Relaxed structures: amorphous SiO2/HfO2 with an oxide layer of 50% Dy and 50% Zr

Each slab has the added oxide between SiO2 below and HfO2 above. Learned potentials melted, quenched and relaxed it. DFT then relaxed only its middle, for up to 12 steps.

A slab (Dy4Hf24O110Si24Zr4), relaxed in r2SCAN:
166
Lattice="10.5 0 0 0 10.5 0 0 0 29" pbc="T T F"
O 1.223 1.496 5.243
O 0.797 4.043 5.236
O 8.543 4.627 5.212
O 10.306 6.548 5.234
O 3.434 2.932 5.527
O 5.775 4.204 5.473
O 0.224 9.252 5.572
Si 10.056 5 5.716
Si 1.808 2.898 5.852
Si 1.114 0.074 6.024
Si 7.151 4.893 6.036
O 6.842 6.506 6.068
O 2.092 7.518 6.064
Si 0.482 7.724 6.116
O 2.669 10.062 6.078
Si 4.738 3.371 6.43
O 4.549 8.046 6.374
Si 3.081 8.616 6.712
Si 5.918 7.465 7.005
O 5.706 2.26 7.2
O 10.038 4.964 7.348
O 0.391 0.531 7.393
O 1.788 3.089 7.49
O 7.397 4.171 7.483
O 6.677 8.809 7.487
O 8.363 1.619 7.578
O 4.088 4.281 7.626
O 0.072 7.45 7.692
Si 7.131 2.637 7.967
Si 9.507 0.617 8.2
O 5.611 6.534 8.297
O 2.691 8.867 8.277
O 8.942 9.605 8.305
Si 2.647 4.184 8.362
O 1.87 5.605 8.351
Si 0.286 5.98 8.372
Si 7.537 9.067 8.833
O 6.812 2.459 9.554
O 9.907 1.158 9.66
O 4.87 8.494 9.703
O 6.923 10.334 9.684
O 10.174 5.755 9.799
Si 5.833 7.193 9.782
O 7.381 7.761 9.783
Si 3.28 8.774 9.77
O 2.738 3.752 9.909
Si 6.794 1.176 10.572
O 2.697 7.658 10.86
O 3.028 9.998 10.851
O 9.61 3.373 10.977
Si 9.585 1.748 11.121
Si 10.135 4.877 11.133
O 5.574 6.36 11.121
Si 2.499 3.973 11.495
O 5.51 1.124 11.566
O 8.078 1.332 11.555
O 1.098 4.791 11.844
O 9.087 5.807 11.935
Si 2.966 8.808 12.057
O 0.082 1.155 12.217
O 2.476 2.562 12.221
O 3.623 4.915 12.157
Si 5.061 5.562 12.461
O 6.212 4.498 12.813
O 4.346 8.662 12.83
O 1.711 9.115 13.021
Si 5.305 0.923 13.165
Zr 1.74 1.06 13.291
Si 8.951 6.171 13.464
O 3.788 0.734 13.754
O 4.898 6.439 13.836
O 6.238 10.229 13.811
O 7.858 7.286 13.905
Zr 5.977 8.274 14.049
O 5.815 2.18 14.071
O 10.387 6.636 14.119
O 8.682 4.788 14.3
Zr 6.868 3.889 14.598
O 1.152 2.545 14.723
Zr 0.954 8.279 14.857
O 0.995 10.358 15.053
Dy 1.198 4.796 15.166
O 2.288 6.991 15.413
O 6.467 5.434 15.776
O 5.769 8.226 16.011
Dy 4.984 1.367 16.085
Dy 4.367 6.273 16.127
O 2.993 4.397 16.326
Dy 8.487 6.349 16.264
Hf 1.174 1.341 16.367
O 6.536 2.897 16.396
O 10.067 8.18 16.382
O 10.062 4.755 16.543
O 2.985 1.216 16.703
O 5.237 0.091 17.855
O 0.44 0.191 17.906
O 1.053 2.714 17.969
O 8 7.715 17.964
O 4.678 2.641 18.137
O 4.821 5.206 18.062
O 8.355 2.6 18.225
O 8.084 5.13 18.153
Hf 9.81 8.985 18.239
O 8.11 10.207 18.169
Hf 6.512 3.622 18.296
Hf 2.924 3.76 18.32
O 4.234 8.002 18.305
Hf 6.36 8.974 18.311
Hf 9.918 3.918 18.422
O 1.304 5.206 18.393
O 1.462 8.247 18.538
Si 2.932 8.55 19.149
Hf 4.722 1.099 19.573
Hf 1.021 1.13 19.662
Hf 8.233 1.103 19.659
O 2.842 2.062 19.718
Hf 8.041 6.398 19.714
O 9.808 7.499 19.688
O 6.46 2.182 19.814
Hf 4.688 6.247 19.755
Hf 1.06 6.484 19.8
O 6.32 7.501 19.801
O 3.044 9.993 19.899
O 9.992 2.287 20
O 3.149 4.795 20.119
O 6.419 4.939 20.137
O 9.87 5.029 20.143
O 6.354 10.12 20.103
O 9.939 10.164 20.146
O 2.934 7.377 20.299
O 1.176 0.769 21.792
O 4.683 0.766 21.787
O 8.188 0.766 21.787
O 1.186 6.022 21.8
O 4.692 6.021 21.792
O 8.187 6.019 21.796
O 1.183 3.495 21.99
O 4.687 3.493 21.977
O 8.186 3.491 21.986
O 1.181 8.741 21.992
O 4.683 8.741 21.986
O 8.186 8.738 21.988
Hf 2.937 4.612 22.276
Hf 6.437 4.61 22.274
Hf 9.934 4.611 22.282
Hf 2.932 9.858 22.275
Hf 6.435 9.855 22.269
Hf 9.932 9.858 22.276
Hf 1.182 2.023 23.376
Hf 4.685 2.023 23.368
Hf 8.183 2.018 23.373
Hf 1.184 7.274 23.386
Hf 4.685 7.272 23.379
Hf 8.184 7.271 23.382
O 2.932 0.731 23.743
O 6.435 0.727 23.738
O 9.93 0.728 23.749
O 2.938 3.171 23.798
O 6.431 3.169 23.799
O 9.932 3.17 23.806
O 2.943 5.98 23.751
O 6.435 5.977 23.752
O 9.933 5.979 23.758
O 2.934 8.423 23.806
O 6.434 8.421 23.802
O 9.932 8.422 23.81

A slab (Dy4Hf24O110Si24Zr4), relaxed in r2SCAN:
166
Lattice="10.5 0 0 0 10.5 0 0 0 29" pbc="T T F"
O 5.078 5.465 5.148
O 4.267 8.167 5.094
O 4.216 2.88 5.223
O 3.462 0.288 5.337
O 9.48 2.924 5.535
O 1.594 2.156 5.617
O 6.843 3.628 5.587
O 1.657 8.867 5.733
Si 5.261 3.991 5.848
Si 5.203 6.975 5.773
Si 3.259 9.254 5.845
Si 3.172 1.799 5.894
O 6.788 7.422 5.876
O 10.28 0.239 5.97
O 8.656 5.58 6.057
O 9.494 8.159 6.106
Si 0.085 1.847 6.166
Si 8.335 3.964 6.161
Si 8.275 7.118 6.538
Si 0.212 9.227 6.457
O 4.516 6.729 7.213
O 3.715 9.208 7.415
O 3.427 1.845 7.505
O 4.916 3.97 7.46
O 8.313 3.641 7.742
O 0.013 2.103 7.767
O 0.502 9.185 8.075
O 8.092 7.309 8.158
Si 3.869 7.798 8.213
Si 4.4 2.756 8.433
Si 9.313 2.744 8.635
O 2.362 7.375 8.641
O 8.36 1.367 8.843
O 5.733 1.923 8.828
Si 1.073 8.145 9.181
O 10.397 7.094 9.563
Si 8.773 7.264 9.643
Si 6.964 1.282 9.678
O 3.857 3.595 9.678
O 4.266 8.376 9.752
O 9.572 3.465 10.026
O 6.62 10.295 10.281
O 8.032 6.104 10.493
O 8.61 8.666 10.452
O 1.679 8.884 10.542
O 7.297 2.225 10.936
Si 3.349 9.134 10.911
O 3.677 0.23 11.075
Si 4.393 4.099 11.128
O 5.702 5.102 11.247
Si 8.785 2.795 11.314
Si 7.297 9.186 11.268
O 6.376 7.834 11.492
Si 6.842 6.235 11.615
O 9.793 1.584 11.712
O 3.126 4.942 11.659
O 4.514 2.692 11.938
Si 3.509 1.424 12.222
O 1.963 1.908 12.207
O 3.274 8.548 12.419
O 8.434 3.777 12.47
O 7.717 9.846 12.707
Si 0.503 1.412 12.787
Zr 0.962 8.389 12.894
O 0.618 10.313 12.973
O 7.438 6.14 13.129
Si 2.894 5.486 13.151
O 1.646 6.461 13.182
O 9.685 7.595 13.331
O 3.967 0.917 13.694
O 4.306 6.118 13.716
Si 8.831 6.377 13.983
O 0.073 2.262 14.089
O 9.648 5.026 14.214
O 2.725 4.329 14.294
Si 7.319 10.018 14.283
Dy 8.112 3.063 14.4
Dy 4.001 8.222 14.502
O 6.104 8.92 14.502
O 6.832 1.05 14.558
O 1.715 8.619 14.782
O 5.96 3.486 14.929
Dy 0.672 4.049 15.262
Zr 4.891 1.427 15.387
Zr 4.585 4.787 15.404
O 8.35 6.784 15.503
O 8.229 9.611 15.577
O 5.527 6.557 15.993
O 4.202 10.105 16.056
O 3.745 2.939 16.181
O 9.327 3.207 16.199
O 3.098 6.598 16.154
Zr 6.926 7.928 16.175
Hf 1.362 7.544 16.377
O 0.273 5.912 16.679
O 5.096 4.727 17.748
O 0.042 8.294 17.745
O 5.19 1.35 17.753
O 5.313 8.326 17.847
O 7.778 1.337 17.923
O 2.629 8.352 17.9
O 2.659 4.769 18.021
O 7.872 4.893 17.952
O 7.953 8.067 17.987
O 2.693 1.2 18.055
Hf 8.973 3.009 18.081
Hf 4.077 6.538 18.07
Hf 4.044 10.082 18.097
Dy 9.194 10.12 18.081
Hf 3.854 3.016 18.238
Hf 9.358 6.345 18.217
O 10.402 1.615 18.379
O 10.261 4.39 18.82
Hf 6.522 1.309 19.475
Hf 6.561 4.794 19.475
Hf 6.612 8.293 19.546
Hf 1.334 8.358 19.531
Hf 1.408 1.123 19.557
Hf 1.471 4.95 19.58
O 5.466 6.522 19.614
O 5.421 10.067 19.636
O 5.332 3.05 19.685
O 0.236 6.65 19.688
O 0.203 9.975 19.715
O 2.436 3.028 19.937
O 2.797 6.609 19.89
O 7.919 10.008 19.928
O 7.89 3.045 19.963
O 7.995 6.499 19.995
O 2.749 9.978 19.959
O 1.544 1.288 21.636
O 6.794 1.284 21.636
O 1.544 4.785 21.637
O 6.792 4.787 21.637
O 1.544 8.287 21.635
O 6.794 8.282 21.635
O 4.072 1.287 21.837
O 9.324 1.283 21.835
O 4.072 4.789 21.836
O 9.322 4.781 21.837
O 4.073 8.287 21.834
O 9.323 8.284 21.833
Hf 2.962 3.037 22.12
Hf 8.211 3.032 22.122
Hf 2.961 6.538 22.121
Hf 8.212 6.533 22.12
Hf 2.962 10.036 22.12
Hf 8.212 10.035 22.12
Hf 0.3 1.282 23.223
Hf 5.547 1.285 23.223
Hf 0.298 4.781 23.223
Hf 5.547 4.787 23.224
Hf 0.297 8.283 23.222
Hf 5.549 8.285 23.222
O 1.595 3.034 23.593
O 4.402 3.039 23.649
O 6.842 3.034 23.592
O 9.654 3.032 23.648
O 1.596 6.536 23.594
O 4.404 6.539 23.647
O 6.846 6.538 23.595
O 9.655 6.533 23.645
O 1.595 10.034 23.593
O 4.403 10.035 23.647
O 6.844 10.037 23.592
O 9.654 10.033 23.647

A slab (Dy4Hf24O110Si24Zr4), relaxed in r2SCAN:
166
Lattice="10.5 0 0 0 10.5 0 0 0 29" pbc="T T F"
O 6.141 0.869 5.148
O 5.346 5.989 5.327
O 4.824 8.987 5.269
O 8.602 1.873 5.435
O 6.362 3.542 5.375
O 3.577 0.885 5.769
Si 7.016 2.098 5.775
Si 4.957 0.007 5.876
O 0.947 1.643 5.909
O 10.083 3.88 5.898
Si 5.143 7.518 5.936
O 1.465 5.712 6.003
O 9.335 6.486 5.959
Si 9.977 2.309 6.244
Si 5.979 4.816 6.305
O 6.708 7.78 6.417
Si 10.425 5.354 6.455
Si 2.174 0.802 6.589
O 1.809 9.721 6.561
Si 7.979 6.825 6.835
O 3.753 7.246 6.799
O 7.331 5.355 7.024
Si 2.366 6.455 7.153
O 6.782 2.084 7.388
O 5.356 10.391 7.474
O 5.014 4.557 7.585
O 1.222 7.476 7.699
O 9.706 1.882 7.79
Si 1.21 9.049 7.908
O 10.347 5.186 8.07
Si 6.513 0.741 8.245
O 2.41 1.189 8.185
O 8.545 7.534 8.154
O 10.334 9.829 8.184
O 2.702 5.34 8.28
O 7.905 10.429 8.264
Si 9.359 0.531 8.625
Si 4.13 4.897 8.901
Si 9.402 6.28 9.049
O 2.073 9.419 9.269
Si 2.346 0.489 9.633
O 4.898 6.182 9.598
O 6.067 0.936 9.776
O 8.326 5.42 9.852
O 4.029 3.717 9.996
O 9.322 0.667 10.229
O 10.292 7.076 10.211
O 1.271 1.349 10.457
O 3.638 0.565 10.569
Si 5.151 0.163 10.859
O 5.258 9.044 10.979
Si 10.318 1.605 11.093
O 9.728 3.065 11.125
Zr 5.313 7.056 11.303
Si 4.311 4.139 11.548
Dy 8.155 4.412 11.646
O 5.868 4.442 11.836
O 3.592 5.612 11.798
Si 10.477 7.08 11.821
O 7.231 7.256 11.929
O 5.598 0.901 12.272
O 1.495 7.39 12.28
O 3.436 3.085 12.447
O 9.951 5.646 12.463
O 10.466 1.011 12.643
O 9.546 8.193 12.656
Si 7.96 8.29 12.914
O 7.527 9.852 13.031
O 4.765 7.208 13.366
Zr 2.79 6.451 13.501
Si 6.25 0.195 13.55
O 9.104 3.083 13.747
Si 10.297 1.955 13.917
Si 2.757 3.231 13.906
O 1.075 3.096 13.977
O 5.055 9.715 14.17
O 7.968 5.184 14.32
Hf 10.077 4.944 14.42
O 3.074 4.692 14.464
O 7.457 7.841 14.471
O 0.983 6.317 14.676
O 3.354 2.062 14.829
O 6.432 1.178 14.868
Hf 5.115 7.867 15.248
O 9.856 1.231 15.287
Si 7.758 6.447 15.29
O 3.176 7.571 15.325
Zr 4.23 0.529 15.601
Dy 8.141 2.586 15.74
Dy 1.169 8.09 15.928
O 9.219 6.545 16.02
O 6.334 6.342 16.109
O 2.544 10.139 16.123
O 9.8 4.012 16.196
O 5.153 9.321 16.677
O 7.612 4.013 17.569
O 4.28 1.223 17.659
O 1.231 6.824 17.7
O 8.073 1.444 17.767
O 4.36 4.114 17.831
Hf 9.55 5.189 17.8
O 0.681 9.367 17.791
O 4.374 6.686 17.904
O 8.157 9.283 17.851
Dy 6.336 0.013 18.023
O 0.788 1.455 18.022
Zr 2.385 0.203 18.092
O 0.994 4.342 18.053
Hf 6.085 5.373 18.169
O 7.891 6.42 18.235
Hf 9.633 0.107 18.347
Hf 2.723 5.324 18.302
O 2.804 9.108 19.262
Hf 4.4 2.692 19.366
Hf 7.809 2.765 19.381
O 9.502 3.88 19.435
Hf 0.883 7.944 19.407
Hf 8.004 7.976 19.433
Hf 0.865 2.879 19.46
Hf 4.459 7.911 19.484
O 6.126 9.015 19.517
O 6.116 3.893 19.64
O 2.686 1.377 19.833
O 6.128 1.38 19.807
O 2.722 3.882 19.755
O 9.841 6.625 19.766
O 9.714 9.181 19.825
O 9.571 1.387 19.929
O 6.033 6.525 19.91
O 2.633 6.603 19.91
O 0.903 2.505 21.545
O 4.396 2.507 21.543
O 7.904 2.505 21.541
O 0.902 7.754 21.54
O 4.397 7.757 21.54
O 7.904 7.755 21.537
O 0.907 5.227 21.735
O 4.404 5.231 21.734
O 7.907 5.229 21.729
O 0.906 10.478 21.734
O 4.404 10.482 21.733
O 7.906 10.48 21.735
Hf 2.654 1.099 22.027
Hf 6.156 1.097 22.026
Hf 9.657 1.096 22.027
Hf 2.655 6.348 22.026
Hf 6.157 6.346 22.021
Hf 9.657 6.346 22.022
Hf 0.906 3.761 23.128
Hf 4.405 3.764 23.126
Hf 7.907 3.763 23.122
Hf 0.905 9.01 23.124
Hf 4.404 9.013 23.124
Hf 7.906 9.009 23.122
O 2.654 2.471 23.499
O 6.154 2.472 23.494
O 9.656 2.469 23.497
O 6.158 4.912 23.549
O 2.652 7.721 23.495
O 6.155 7.72 23.489
O 9.654 7.718 23.492
O 2.658 4.914 23.556
O 9.654 4.912 23.551
O 2.656 10.163 23.553
O 6.155 10.161 23.552
O 9.656 10.159 23.554

A slab (Dy4Hf24O110Si24Zr4), relaxed in r2SCAN:
166
Lattice="10.5 0 0 0 10.5 0 0 0 29" pbc="T T F"
O 1.266 4.502 5.158
O 9.204 5.132 5.335
O 0.423 7.21 5.266
O 2.024 1.841 5.483
O 6.231 4.824 5.523
O 7.524 7.031 5.591
O 1.295 9.807 5.551
Si 0.225 5.643 5.722
O 9.134 9.117 5.706
O 6.347 9.361 5.672
O 3.734 3.728 5.867
Si 7.704 5.474 5.929
Si 2.143 3.384 5.987
Si 0.193 8.676 5.991
O 3.873 10.435 6.075
Si 2.305 0.413 6.217
Si 7.675 8.526 6.153
Si 4.957 4.532 6.551
Si 5.14 9.681 6.748
O 4.251 5.845 7.19
O 0.579 5.734 7.316
O 1.551 3.405 7.529
O 7.866 5.01 7.478
O 4.654 8.32 7.487
O 0.396 8.59 7.583
O 2.048 0.667 7.8
O 5.615 3.677 7.768
O 7.579 8.41 7.778
O 5.914 10.472 7.949
O 7.849 2.363 8.217
Si 7.139 3.821 8.297
Si 4.088 7.032 8.277
Si 1.022 4.642 8.44
O 2.556 7.418 8.627
Si 7.001 9.549 8.773
Si 1.189 8.236 8.931
O 8.296 0.016 9.156
Si 2.315 0.488 9.367
O 2.318 4.599 9.459
Si 7.946 1.518 9.595
O 10.333 4.735 9.555
O 4.736 6.596 9.693
O 3.883 0.439 9.829
O 6.998 4.275 9.826
O 1.576 9.596 9.764
O 0.211 7.337 9.864
O 1.736 1.881 9.955
O 6.412 1.481 10.18
O 6.461 9.015 10.178
Si 2.538 3.242 10.344
O 4.15 2.964 10.368
Si 4.849 1.524 10.596
Si 10.146 6.002 10.604
O 8.938 2.16 10.723
O 8.564 6.029 10.953
Si 7.354 4.989 11.212
Si 4.713 6.476 11.305
O 2.015 3.481 11.835
O 6.141 5.897 11.769
O 3.59 5.525 11.988
O 0.356 5.899 12.043
O 4.321 7.954 11.951
Dy 6.436 9.807 12.15
O 5.002 1.111 12.151
Si 8.512 2.36 12.311
O 7.655 3.777 12.274
O 7.953 0.847 12.639
Si 2.945 4.313 12.854
Si 3.628 8.385 13.369
O 3.501 9.99 13.406
O 6.998 8.297 13.646
O 9.379 2.559 13.689
O 3.912 3.313 13.656
O 2.055 8.089 13.795
Zr 0.718 6.583 13.884
O 1.929 4.862 13.992
O 9.603 7.831 14.007
Zr 4.386 1.327 14.189
O 6.233 0.268 14.556
Si 8.126 7.636 14.625
O 4.521 7.83 14.571
O 2.349 1.397 14.716
Dy 8.643 0.651 14.828
Zr 2.008 10.068 15.203
O 7.906 6.162 15.299
Dy 9.289 3.98 15.57
Hf 5.755 9.043 15.56
O 0.148 0.113 15.736
O 0.274 5.912 15.728
Dy 2.704 3.61 15.771
O 3.963 5.386 15.907
O 7.768 8.604 15.949
O 4.019 10.191 15.875
O 4.454 2.265 16.015
O 8.076 2.138 16.3
O 0.434 2.854 16.356
O 5.567 7.73 17.231
Zr 7.566 6.692 17.398
O 2.28 7.57 17.391
O 2.091 10.318 17.362
Hf 4.092 0.974 17.531
Hf 0.51 1.178 17.55
O 9.053 5.026 17.501
O 5.96 10.277 17.459
O 2.138 4.955 17.627
Hf 4.029 6.214 17.561
O 9.443 7.63 17.573
O 6.011 5.273 17.675
Hf 0.591 6.446 17.665
O 9.194 0.183 17.79
Hf 7.366 1.207 18.011
O 2.562 2.254 17.993
O 5.493 2.183 18.424
O 0.252 2.65 19.035
O 7.476 7.97 19.055
Hf 2.275 8.969 19.057
Hf 5.691 8.958 19.111
Hf 9.341 9.068 19.09
O 7.751 2.738 19.202
Hf 2.052 3.766 19.171
Hf 5.962 3.983 19.153
Hf 9.258 4.028 19.206
O 4.016 7.832 19.315
O 0.594 7.907 19.323
O 4.019 4.796 19.426
O 4.022 10.42 19.432
O 0.498 5.219 19.541
O 0.602 10.442 19.517
O 7.459 10.435 19.642
O 7.586 5.246 19.674
O 2.287 4.026 21.237
O 5.791 4.017 21.241
O 9.287 4.021 21.238
O 2.282 9.271 21.237
O 5.788 9.268 21.242
O 9.279 9.271 21.241
O 2.287 1.296 21.439
O 5.788 1.292 21.446
O 9.285 1.296 21.441
O 2.285 6.548 21.423
O 5.784 6.542 21.431
O 9.282 6.545 21.427
Hf 0.534 0.181 21.727
Hf 4.035 0.181 21.733
Hf 7.536 0.179 21.734
Hf 0.534 5.431 21.715
Hf 4.033 5.429 21.721
Hf 7.534 5.426 21.721
Hf 2.288 2.767 22.823
Hf 5.789 2.764 22.828
Hf 9.289 2.767 22.825
Hf 2.283 8.012 22.817
Hf 5.785 8.009 22.821
Hf 9.283 8.01 22.82
O 0.536 4.056 23.188
O 4.035 4.055 23.193
O 7.539 4.054 23.196
O 0.535 6.86 23.243
O 4.032 6.86 23.247
O 7.534 6.858 23.248
O 0.53 9.301 23.192
O 4.03 9.3 23.195
O 7.533 9.298 23.201
O 0.538 1.615 23.254
O 4.037 1.615 23.26
O 7.539 1.613 23.262

A slab (Dy4Hf24O110Si24Zr4), relaxed in r2SCAN:
166
Lattice="10.5 0 0 0 10.5 0 0 0 29" pbc="T T F"
O 4.432 2.27 5.022
O 1.666 3.479 5.139
O 6.175 0.134 5.307
O 7.003 2.709 5.44
O 9.395 3.806 5.366
Si 5.783 1.675 5.749
O 8.606 9.774 5.691
Si 3.135 2.977 5.755
O 7.207 5.324 5.982
O 6.801 7.912 5.964
O 0.163 8.031 6.014
Si 0.353 3.848 6.09
Si 7.929 3.869 6.092
Si 7.053 9.508 6.133
O 0.58 0.2 6.247
O 3.737 4.37 6.32
Si 10.016 9.482 6.43
O 2.503 6.864 6.466
O 0.433 5.36 6.707
O 2.725 1.775 6.76
Si 6.63 6.561 6.869
Si 0.928 6.899 6.92
Si 3.577 5.791 7.066
Si 1.262 1.297 7.25
O 0.365 2.667 7.237
O 5.041 6.431 7.157
O 5.627 1.62 7.383
O 8.175 3.65 7.679
O 6.676 9.743 7.706
O 9.646 9.429 7.998
O 7.392 6.573 8.313
Si 6.426 0.661 8.441
O 2.892 5.455 8.497
O 0.65 7.372 8.475
O 1.536 0.612 8.679
O 7.923 1.244 8.704
Si 8.087 2.841 9.055
Si 10.16 8.472 9.175
O 5.537 0.415 9.75
O 6.744 3.291 9.84
O 9.423 3.048 9.895
O 1.5 3.659 9.94
Si 2.823 4.607 9.871
Si 7.65 6.88 9.918
O 4.119 3.629 10.013
O 8.886 7.977 9.975
Si 1.323 0.276 10.21
O 0.312 9.479 10.333
O 6.373 7.526 10.605
Si 0.25 3.064 10.801
Si 5.485 3.394 10.849
O 8.306 5.746 10.902
O 2.673 10.323 10.914
O 2.781 5.723 11.002
O 0.61 1.454 11.052
Si 5.801 0.491 11.347
O 5.435 2.016 11.74
O 7.203 10.355 11.753
O 5.64 4.617 11.865
O 0.01 3.931 12.128
O 0.583 6.711 12.151
O 2.998 7.979 12.217
Si 3.201 9.568 12.239
O 4.8 9.923 12.157
Si 2.188 6.53 12.26
Dy 9.348 10.139 12.284
Zr 9.459 5.563 12.564
Dy 6.362 8.242 12.562
O 9.117 1.613 12.895
O 8.4 8.392 13.248
Si 6.297 4.911 13.319
O 7.746 4.169 13.436
O 2.637 5.711 13.559
O 6.344 6.448 13.628
O 2.649 10.202 13.589
O 0.256 9.231 13.925
Hf 8.286 2.332 14.431
O 5.262 4.223 14.407
O 9.448 6.058 14.556
O 6.215 1.702 14.738
Si 1.486 9.919 14.729
Zr 9.267 8.141 15.115
O 8.581 0.586 15.342
O 1.227 0.906 15.307
Zr 3.116 4.863 15.265
Si 5.515 2.981 15.465
O 3.954 2.84 15.902
O 9.537 3.065 15.884
O 1.339 4.718 16
O 2.21 9.145 15.974
O 4.797 9.571 16.122
O 3.766 6.387 16.16
O 7.57 8.464 16.26
O 10.156 9.54 16.429
Dy 6.725 0.052 16.483
O 6.659 3.375 16.536
Hf 9.998 5.067 16.462
Dy 3.282 0.821 16.712
O 10.198 7.122 16.675
Zr 10.198 1.081 16.761
Hf 3.697 8.165 17.115
O 1.541 1.821 17.666
O 8.121 5.986 17.778
O 8.315 1.217 17.908
O 5.295 1.318 17.868
Hf 7.224 7.777 18.128
Hf 0.224 8.497 18.075
O 5.259 7.224 18.192
O 1.948 7.417 18.241
O 10.468 4.932 18.434
Hf 6.738 2.805 18.517
O 3.608 9.771 18.493
O 0.119 10.449 18.643
O 6.598 9.643 18.78
O 5.303 4.066 18.989
O 8.904 8.662 19.022
O 8.172 3.689 19.467
O 2.208 3.965 19.461
Hf 5.007 0.214 19.574
Hf 8.76 0.221 19.612
Hf 1.625 2.13 19.592
Hf 8.824 5.466 19.593
Hf 1.619 5.815 19.565
Hf 5.168 5.82 19.694
O 6.838 1.391 20.125
O 7.01 6.64 20.098
O 3.436 1.469 20.154
O 10.222 1.728 20.227
O 3.415 6.566 20.205
O 10.43 6.769 20.169
O 1.647 0.235 21.803
O 5.149 0.239 21.803
O 8.655 0.235 21.804
O 1.646 5.485 21.805
O 5.145 5.488 21.802
O 8.655 5.486 21.804
O 1.647 2.763 22
O 5.143 2.766 21.997
O 8.644 2.764 22.002
O 1.643 8.013 22.003
O 5.143 8.015 22
O 8.64 8.012 22.002
Hf 3.394 1.652 22.287
Hf 6.893 1.654 22.288
Hf 10.395 1.65 22.287
Hf 3.392 6.903 22.289
Hf 6.891 6.902 22.29
Hf 10.392 6.9 22.29
Hf 1.646 4.237 23.389
Hf 5.144 4.238 23.387
Hf 8.647 4.237 23.388
Hf 1.644 9.488 23.389
Hf 5.144 9.488 23.389
Hf 8.644 9.487 23.389
O 3.394 0.283 23.76
O 6.896 0.282 23.758
O 10.396 0.281 23.762
O 3.396 3.091 23.813
O 6.892 3.092 23.813
O 10.396 3.091 23.811
O 3.394 5.533 23.762
O 6.895 5.531 23.759
O 10.396 5.532 23.764
O 3.394 8.342 23.814
O 6.89 8.341 23.816
O 10.391 8.34 23.814
